Relaxed structures: Sr(001) on CaF2(110) (fluorite structure)

The metal film is strained to fit the substrate, and the learned potential PET-MAD placed it. DFT then relaxed the substrate's upper half and the film's two nearest planes, with the rest of the film rigid.

The strained film alone (24 Sr atoms), relaxed in r2SCAN+rVV10:
24
Lattice="-7.6596 5.4162 0 -3.8298 -10.8323 0 0 0 30.9438" pbc="T T F"
Sr -6.839 -0.428 15.842
Sr -2.99 -7.667 15.896
Sr -9.582 -6.299 15.912
Sr -5.736 -4.573 15.884
Sr -2.973 1.315 15.883
Sr -1.909 -2.74 15.952
Sr -8.168 -3.345 19.007
Sr -4.363 -1.527 19.017
Sr -0.523 0.277 19.039
Sr -6.371 -7.011 19.068
Sr -2.551 -5.2 19.09
Sr -6.369 2.023 19.062
Sr -3.463 -7.866 22.187
Sr -9.207 -6.061 22.187
Sr -5.377 -4.255 22.187
Sr -1.548 -2.45 22.187
Sr -7.292 -0.645 22.187
Sr -3.463 1.161 22.187
Sr -6.335 -6.963 25.22
Sr -2.505 -5.158 25.22
Sr -8.25 -3.353 25.22
Sr -4.42 -1.547 25.22
Sr -0.59 0.258 25.22
Sr -6.335 2.063 25.22

The substrate's slab alone (25 Ca and 50 F atoms), relaxed in r2SCAN+rVV10:
75
Lattice="-7.6596 5.4162 0 -3.8298 -10.8323 0 0 0 30.9438" pbc="T T F"
F -9.575 -6.705 5.501
F -5.745 -6.705 5.501
F -9.575 -4.122 5.5
F -5.745 -4.122 5.5
F -1.915 -4.122 5.5
F -9.575 -1.289 5.501
F -5.745 -1.289 5.501
F -1.915 -1.289 5.501
F -5.745 1.294 5.5
F -1.915 1.294 5.5
Ca -3.83 -10.83 5.657
Ca -7.66 -5.414 5.657
Ca -3.83 -5.414 5.657
Ca -7.66 0.002 5.657
Ca -3.83 0.003 5.657
F -3.83 -9.47 7.443
Ca -5.745 -8.123 7.361
F -7.66 -6.774 7.443
F -3.83 -6.774 7.443
F -7.66 -4.054 7.443
F -3.83 -4.054 7.443
Ca -9.575 -2.706 7.361
Ca -5.745 -2.706 7.361
Ca -1.915 -2.706 7.361
F -7.66 -1.358 7.443
F -3.83 -1.358 7.443
F -7.66 1.362 7.443
F -3.83 1.362 7.443
Ca -5.745 2.71 7.361
F -7.66 4.058 7.443
F -5.745 -6.77 9.341
Ca -7.66 -5.416 9.341
Ca -3.83 -5.416 9.341
F -9.575 -4.062 9.341
F -5.745 -4.062 9.341
F -1.915 -4.062 9.341
F -9.575 -1.354 9.341
F -5.745 -1.354 9.341
F -1.915 -1.354 9.341
Ca -7.66 0 9.341
Ca -3.83 0 9.341
Ca 0 0 9.341
F -5.745 1.354 9.341
F -1.915 1.354 9.341
F -5.745 4.062 9.341
F -3.83 -9.472 11.239
F -7.66 -6.776 11.239
F -3.83 -6.776 11.239
F -7.66 -4.056 11.239
F -3.83 -4.056 11.239
F -7.66 -1.36 11.239
F -3.83 -1.36 11.239
F -7.66 1.36 11.239
F -3.83 1.36 11.239
F -7.66 4.056 11.239
Ca -5.745 -8.124 11.321
Ca -9.575 -2.708 11.321
Ca -5.745 -2.708 11.321
Ca -1.915 -2.708 11.321
Ca -5.745 2.708 11.321
Ca -7.66 -5.415 13.025
Ca -3.83 -5.415 13.025
Ca -7.66 0.001 13.025
Ca -3.83 0.001 13.025
Ca 0 0.001 13.025
F -9.575 -6.707 13.18
F -5.745 -6.707 13.18
F -9.575 -4.123 13.18
F -5.745 -4.123 13.18
F -1.915 -4.123 13.18
F -9.575 -1.29 13.18
F -5.745 -1.29 13.18
F -1.915 -1.29 13.18
F -5.745 1.293 13.18
F -1.915 1.293 13.18

The strained film alone (24 Sr atoms), relaxed in r2SCAN+rVV10:
24
Lattice="-7.6596 5.4162 0 -3.8298 -10.8323 0 0 0 30.9438" pbc="T T F"
Sr -3.235 -8.091 15.138
Sr -8.979 -6.287 15.137
Sr -5.149 -4.481 15.137
Sr -1.32 -2.676 15.137
Sr -7.064 -0.87 15.138
Sr -3.235 0.935 15.138
Sr -6.132 -7.185 18.251
Sr -2.303 -5.379 18.251
Sr -8.05 -3.571 18.251
Sr -4.22 -1.765 18.251
Sr -0.391 0.04 18.251
Sr -6.132 1.842 18.251
Sr -3.25 -8.081 21.444
Sr -8.994 -6.276 21.444
Sr -5.164 -4.471 21.444
Sr -1.335 -2.665 21.444
Sr -7.079 -0.86 21.444
Sr -3.249 0.946 21.444
Sr -6.122 -7.179 24.477
Sr -2.292 -5.373 24.477
Sr -8.037 -3.568 24.477
Sr -4.207 -1.763 24.477
Sr -0.377 0.043 24.477
Sr -6.122 1.848 24.477
